Relaxed crystal structures

Sc2SnO4 (Immm), relaxed in r2SCAN+rVV10:
{"group": "Immm", "cell": {"a": 3.065, "b": 5.395, "c": 11.416}, "sites": [["Sc", "4i", 0, 0, 0.2953], ["Sn", "2a", 0, 0, 0], ["O", "8l", 0, 0.255, 0.1528]]}

Sc2SnO4 (Pnma), relaxed in r2SCAN+rVV10:
{"group": "Pnma", "cell": {"a": 9.99, "b": 3.178, "c": 11.189}, "sites": [["Sn", "4c", 0.7456, 0.25, 0.6073], ["Sc", "4c", 0.4271, 0.25, 0.1159], ["Sc", "4c", 0.4253, 0.25, 0.6161], ["O", "4c", 0.2105, 0.25, 0.0983], ["O", "4c", 0.1085, 0.25, 0.479], ["O", "4c", 0.5165, 0.25, 0.7818], ["O", "4c", 0.4278, 0.25, 0.4263]]}

Sc2SnO4 (P21/c), relaxed in r2SCAN+rVV10:
{"group": "P2_1/c", "cell": {"a": 13.294, "b": 5.297, "c": 5.623, "beta": 96.86}, "sites": [["Sc", "4e", 0.0841, 0.0032, 0.72], ["Sc", "4e", 0.2084, -0.0018, 0.3076], ["Sn", "4e", 0.3895, 0.4901, 0.2383], ["O", "4e", 0.0595, 0.8482, 0.3578], ["O", "4e", 0.1449, 0.2994, 0.5151], ["O", "4e", 0.2374, 0.853, 0.6718], ["O", "4e", 0.3483, 0.3472, 0.8896]]}

Sc2O3 (R-3c), relaxed in r2SCAN+rVV10:
{"group": "R-3c", "cell": {"a": 5.324, "c": 14.173}, "sites": [["Sc", "12c", 0, 0, 0.3561], ["O", "18e", 0.299, 0, 0.25]]}

Sc2SnO4 (P21/c), relaxed in r2SCAN+rVV10:
{"group": "P2_1/c", "cell": {"a": 26.258, "b": 5.324, "c": 5.579, "beta": 94.6}, "sites": [["Sc", "4e", 0.0425, -0.0005, 0.7135], ["Sc", "4e", 0.1059, 0.001, 0.2901], ["Sc", "4e", 0.1907, 0.503, 0.2167], ["Sc", "4e", 0.2533, 0.4976, 0.7911], ["Sn", "4e", 0.345, 0.9872, 0.7044], ["Sn", "4e", 0.4567, -0.0109, 0.2329], ["O", "4e", 0.0298, 0.852, 0.3499], ["O", "4e", 0.0741, 0.2982, 0.5018], ["O", "4e", 0.1183, 0.8511, 0.6534], ["O", "4e", 0.1782, 0.348, 0.8558], ["O", "4e", 0.221, 0.7978, 0.0059], ["O", "4e", 0.2685, 0.3534, 0.155], ["O", "4e", 0.323, 0.845, 0.3602], ["O", "4e", 0.4952, 0.2503, 0.4974]]}

Sc2SnO4 (Pca21), relaxed in r2SCAN+rVV10:
{"group": "Pca2_1", "cell": {"a": 5.304, "b": 13.357, "c": 5.525}, "sites": [["Sc", "4a", 0.0083, 0.0788, 0.7], ["Sc", "4a", 0.9961, 0.2065, 0.2548], ["Sn", "4a", 0.49, 0.3849, 0.1395], ["O", "4a", 0.8509, 0.0563, 0.3361], ["O", "4a", 0.2977, 0.1434, 0.4818], ["O", "4a", 0.8571, 0.2337, 0.6162], ["O", "4a", 0.3523, 0.3451, 0.7948]]}

Sc2SnO4 (C2/c), relaxed in r2SCAN+rVV10:
{"group": "C2/c", "cell": {"a": 26.946, "b": 5.315, "c": 5.613, "beta": 96.02}, "sites": [["Sc", "8f", 0.2914, 0.2533, 0.3242], ["Sc", "8f", 0.3526, 0.2478, 0.8033], ["Sn", "8f", 0.4414, 0.7397, 0.9663], ["O", "8f", 0.2792, 0.0977, 0.6736], ["O", "8f", 0.3214, 0.5487, 0.562], ["O", "8f", 0.3668, 0.1035, 0.4533], ["O", "8f", 0.4217, 0.6018, 0.2978]]}

Sc2SnO4 (P21/c), relaxed in r2SCAN+rVV10:
{"group": "P2_1/c", "cell": {"a": 26.65, "b": 5.299, "c": 5.627, "beta": 93.23}, "sites": [["Sc", "4e", 0.0418, 0.0002, 0.2076], ["Sc", "4e", 0.1039, 0.5011, 0.278], ["Sc", "4e", 0.1875, 0.003, 0.1929], ["Sc", "4e", 0.2489, 0.502, 0.2614], ["Sn", "4e", 0.339, 0.012, 0.1631], ["Sn", "4e", 0.451, 0.5164, 0.1677], ["O", "4e", 0.0293, 0.1485, 0.8472], ["O", "4e", 0.0728, 0.7004, 0.9928], ["O", "4e", 0.1163, 0.1493, 0.1381], ["O", "4e", 0.1751, 0.6521, 0.3348], ["O", "4e", 0.2173, 0.2007, 0.479], ["O", "4e", 0.2637, 0.6472, 0.6213], ["O", "4e", 0.3178, 0.1547, 0.823], ["O", "4e", 0.4797, 0.6761, 0.8606]]}
